Relaxed crystal structures

NaMgMn2O4 (P-1), relaxed in r2SCAN+U:
{"group": "P-1", "cell": {"a": 3.097, "b": 5.25, "c": 5.348, "alpha": 107.2, "beta": 92.17, "gamma": 92.41}, "sites": [["Na", "1a", 0, 0, 0], ["Mg", "1f", 0.5, 0, 0.5], ["Mn", "1e", 0.5, 0.5, 0], ["Mn", "1g", 0, 0.5, 0.5], ["O", "2i", 0.0035, 0.2569, 0.7199], ["O", "2i", 0.4553, 0.7301, 0.7219]]}

Mg5Mn2O8 (Immm), relaxed in r2SCAN+U:
{"group": "Immm", "cell": {"a": 6.019, "b": 5.939, "c": 8.448}, "sites": [["Mn", "2a", 0, 0, 0], ["Mn", "2b", 0, 0.5, 0.5], ["Mg", "2d", 0.5, 0, 0.5], ["Mg", "8k", 0.25, 0.25, 0.25], ["O", "4j", 0.5, 0, 0.2555], ["O", "4i", 0, 0, 0.2279], ["O", "8n", 0.2216, 0.2312, 0]]}

Na2Mn3O6 (C2/m), relaxed in r2SCAN+U:
{"group": "C2/m", "cell": {"a": 5.048, "b": 8.931, "c": 5.674, "beta": 106.57}, "sites": [["Mn", "2a", 0, 0, 0], ["Mn", "4g", 0, 0.3349, 0], ["Na", "4h", 0, 0.1616, 0.5], ["O", "4i", 0.7006, 0, 0.1914], ["O", "8j", 0.2395, 0.1857, 0.1905]]}
